Relaxed surfaces of GeNTi3 (Pm-3m)

Miller indices refer to the conventional cell with roughly a = 4.1 Å. A slab's termination, or an adsorbate's site, needn't be the most stable one. Unless it was free, the lattice is the bulk crystal's, which may come from another functional.

A (100) slab (3 Ge, 3 N and 9 Ti atoms, net moment 0.6 μB), relaxed in r2SCAN with the first 7 atoms held:
15
Lattice="4.1066 0 0 0 4.1066 0 0 0 24.9665" pbc="T T F"
Ti 2.053 2.053 6.243
Ge 0 0 6.262
N 2.053 2.053 8.099
Ti 2.053 0 8.408
Ti 0 2.053 8.408
Ge 0 0 10.207
Ti 2.053 2.053 10.207
Ti 2.053 0 12.185
Ti 0 2.053 12.185
N 2.053 2.053 12.233
Ge 0 0 14.25
Ti 2.053 2.053 14.217
Ti 2.053 0 15.978
Ti 0 2.053 15.978
N 2.053 2.053 16.386

A (100) slab with F added as an adsorbate (1 F, 12 Ge, 12 N and 36 Ti atoms, net moment 1.1 μB), relaxed in r2SCAN with the first 28 atoms held:
61
Lattice="8.2132 0 0 0 8.2132 0 0 0 24.9665" pbc="T T F"
Ti 2.053 2.053 6.243
Ti 6.16 2.053 6.243
Ti 2.053 6.16 6.243
Ti 6.16 6.16 6.243
Ge 0 0 6.262
Ge 4.107 0 6.262
Ge 0 4.107 6.262
Ge 4.107 4.107 6.262
N 2.053 2.053 8.099
N 6.16 2.053 8.099
N 2.053 6.16 8.099
N 6.16 6.16 8.099
Ti 2.053 0 8.408
Ti 6.16 0 8.408
Ti 0 2.053 8.408
Ti 4.107 2.053 8.408
Ti 2.053 4.107 8.408
Ti 6.16 4.107 8.408
Ti 0 6.16 8.408
Ti 4.107 6.16 8.408
Ge 0 0 10.207
Ge 4.107 0 10.207
Ti 2.053 2.053 10.207
Ti 6.16 2.053 10.207
Ge 0 4.107 10.207
Ge 4.107 4.107 10.207
Ti 2.053 6.16 10.207
Ti 6.16 6.16 10.207
Ti 2.341 0.001 12.141
Ti 5.872 0.001 12.141
Ti 0 1.722 12.173
Ti 0 6.493 12.174
N 2.055 2.063 12.272
N 6.158 2.063 12.272
N 2.055 6.152 12.272
N 6.158 6.152 12.272
Ti 4.107 2.364 12.386
Ti 1.701 4.107 12.385
Ti 6.513 4.107 12.385
Ti 4.107 5.85 12.383
Ge 4.107 0.003 14.315
Ti 1.867 1.858 14.314
Ti 6.346 1.858 14.314
Ge 4.107 4.109 14.338
Ti 1.871 6.359 14.313
Ti 6.343 6.359 14.313
Ge 0 0 14.384
Ge 0 4.109 14.408
Ti 4.107 2.089 16.006
Ti 4.107 6.128 16.007
Ti 1.977 4.109 16.052
Ti 6.236 4.109 16.052
Ti 2.09 0.002 16.384
Ti 6.124 0.002 16.384
Ti 0 1.974 16.448
Ti 0 6.242 16.443
N 2.088 2.092 16.507
N 6.125 2.092 16.507
N 2.087 6.125 16.507
N 6.126 6.125 16.507
F 0 0.001 17.462

A (100) slab (12 Ge, 12 N and 36 Ti atoms, net moment 0.4 μB), relaxed in r2SCAN with the first 28 atoms held:
60
Lattice="8.2132 0 0 0 8.2132 0 0 0 24.9665" pbc="T T F"
Ti 2.053 2.053 6.243
Ti 6.16 2.053 6.243
Ti 2.053 6.16 6.243
Ti 6.16 6.16 6.243
Ge 0 0 6.262
Ge 4.107 0 6.262
Ge 0 4.107 6.262
Ge 4.107 4.107 6.262
N 2.053 2.053 8.099
N 6.16 2.053 8.099
N 2.053 6.16 8.099
N 6.16 6.16 8.099
Ti 2.053 0 8.408
Ti 6.16 0 8.408
Ti 0 2.053 8.408
Ti 4.107 2.053 8.408
Ti 2.053 4.107 8.408
Ti 6.16 4.107 8.408
Ti 0 6.16 8.408
Ti 4.107 6.16 8.408
Ge 0 0 10.207
Ge 4.107 0 10.207
Ti 2.053 2.053 10.207
Ti 6.16 2.053 10.207
Ge 0 4.107 10.207
Ge 4.107 4.107 10.207
Ti 2.053 6.16 10.207
Ti 6.16 6.16 10.207
Ti 2.35 0 12.144
Ti 5.863 0 12.144
Ti 0 1.706 12.193
Ti 0 6.508 12.194
N 2.053 2.062 12.269
N 6.16 2.062 12.269
N 2.053 6.152 12.269
N 6.16 6.152 12.269
Ti 4.107 2.364 12.363
Ti 1.697 4.107 12.39
Ti 6.516 4.107 12.39
Ti 4.107 5.848 12.361
Ge 4.107 0.001 14.316
Ti 1.886 1.864 14.308
Ti 6.328 1.864 14.308
Ge 4.107 4.107 14.321
Ti 1.886 6.35 14.308
Ti 6.327 6.35 14.308
Ge 0 4.108 14.414
Ge 0 0 14.515
Ti 4.107 2.106 16.01
Ti 4.107 6.108 16.01
Ti 1.99 4.107 16.059
Ti 6.223 4.107 16.059
Ti 2.144 0 16.357
Ti 6.07 0 16.357
Ti 0 1.949 16.451
N 2.081 2.082 16.503
N 6.132 2.082 16.503
N 2.081 6.131 16.503
N 6.132 6.131 16.503
Ti 0 6.265 16.45
